Relaxed structures: PbSnO3/SrSnO3 on Ba0.5Pb0.5Hf0.75Ti0.25O3(001)

Each layer is strained to the substrate's lattice, and an alloy is one ordered cell. In a superlattice, the layers' middles were held while the interfaces relaxed.

Bulk SrSnO3, strained in its (001) plane, started from a⁻a⁻c⁻ tilts (SrSnO3), relaxed in r2SCAN:
{"group": "C2/c", "cell": {"a": 9.88, "b": 5.797, "c": 5.797, "beta": 125.92}, "sites": [["O", "4e", 0, 0.1757, 0.75], ["O", "8f", 0.2102, 0.4999, 0.7101], ["Sn", "4c", 0.25, 0.25, 0], ["Sr", "4e", 0, 0.2574, 0.25]]}

A superlattice of the two layers (72 O, 11 Pb, 24 Sn and 13 Sr atoms), relaxed in r2SCAN:
120
Lattice="5.797 0 0 0 5.797 0 0 0 48.2144" pbc="T T T"
O 4.178 1.275 0.23
O 4.516 4.173 0.23
Pb 2.965 0.15 2.009
O 2.555 2.761 2.01
Pb 5.728 3.048 2.01
O 0.343 5.661 2.01
O 4.276 1.363 3.725
O 4.418 4.262 3.725
Sn 5.791 0.011 4.034
Sn 2.904 2.909 4.034
O 1.445 1.437 4.341
O 1.453 4.335 4.341
Pb 2.81 0.118 6.042
O 3.276 2.802 6.048
Pb 0.087 3.019 6.042
O 5.421 5.698 6.048
O 1.449 1.45 7.729
O 1.45 4.348 7.729
Sn 0 0 8.063
Sn 2.898 2.898 8.063
O 4.347 1.449 8.398
O 4.348 4.347 8.398
O 0.39 0 10.079
Pb 2.989 0 10.079
O 2.509 2.898 10.079
Pb 5.706 2.898 10.079
O 4.347 1.449 11.76
O 4.348 4.347 11.76
Sn 0 0 12.095
Sn 2.898 2.898 12.095
O 1.449 1.45 12.43
O 1.45 4.348 12.43
Pb 2.808 0 14.111
O 5.407 0 14.111
Pb 0.091 2.899 14.111
O 3.288 2.899 14.111
O 1.426 1.462 15.8
O 1.471 4.358 15.802
Sn 5.795 0.004 16.123
Sn 2.903 2.897 16.123
O 4.286 1.373 16.445
O 4.413 4.27 16.444
O 2.531 2.796 18.144
Pb 5.725 3.035 18.142
O 0.355 5.67 18.147
Pb 2.983 0.104 18.151
O 4.203 1.303 19.899
O 4.453 4.235 19.873
Sn 0.012 0.015 20.17
Sn 2.888 2.917 20.164
O 1.361 1.536 20.495
O 1.553 4.451 20.5
Sr 2.873 0.121 22.184
O 3.282 2.831 22.174
Pb 0.081 2.975 22.185
O 5.386 5.764 22.175
O 1.31 1.589 23.903
O 1.607 4.504 23.903
Sn 2.912 2.9 24.187
Sn 5.789 5.787 24.181
O 4.192 1.297 24.489
O 4.48 4.218 24.512
O 0.411 0.09 26.184
Sr 5.767 2.749 26.187
O 2.484 2.978 26.186
Sr 2.926 5.654 26.195
O 4.187 1.29 27.897
O 4.511 4.187 27.894
Sn 0 0 28.186
Sn 2.899 2.899 28.187
O 1.288 1.608 28.482
O 1.613 4.509 28.48
Sr 2.867 0.149 30.189
O 3.311 2.813 30.189
Sr 0.031 3.047 30.188
O 5.385 5.71 30.188
O 1.287 1.609 31.895
O 1.611 4.507 31.895
Sn 0 0 32.19
Sn 2.898 2.898 32.19
O 4.186 1.29 32.485
O 4.51 4.188 32.485
O 0.413 0.086 34.193
Sr 5.765 2.749 34.193
O 2.486 2.985 34.193
Sr 2.93 5.648 34.193
O 4.186 1.29 35.901
O 4.51 4.188 35.901
Sn 0 0 36.196
Sn 2.898 2.898 36.196
O 1.287 1.609 36.491
O 1.611 4.507 36.491
Sr 2.867 0.149 38.199
O 3.311 2.812 38.199
Sr 0.032 3.048 38.199
O 5.384 5.711 38.199
O 1.287 1.61 39.905
O 1.611 4.509 39.905
Sn 0 0.002 40.198
Sn 2.899 2.9 40.198
O 4.186 1.291 40.493
O 4.51 4.19 40.493
O 0.412 0.089 42.198
Sr 5.767 2.753 42.197
O 2.487 2.988 42.198
Sr 2.929 5.651 42.198
O 4.186 1.293 43.908
O 4.51 4.192 43.908
Sn 0.001 0.004 44.199
Sn 2.898 2.902 44.199
O 1.289 1.612 44.489
O 1.61 4.511 44.488
Sr 2.872 0.148 46.192
O 3.307 2.823 46.201
Sr 0.027 3.047 46.192
O 5.389 5.722 46.201
O 1.328 1.569 47.871
O 1.57 4.468 47.871
Sn 0.018 0.024 48.2
Sn 2.88 2.922 48.2
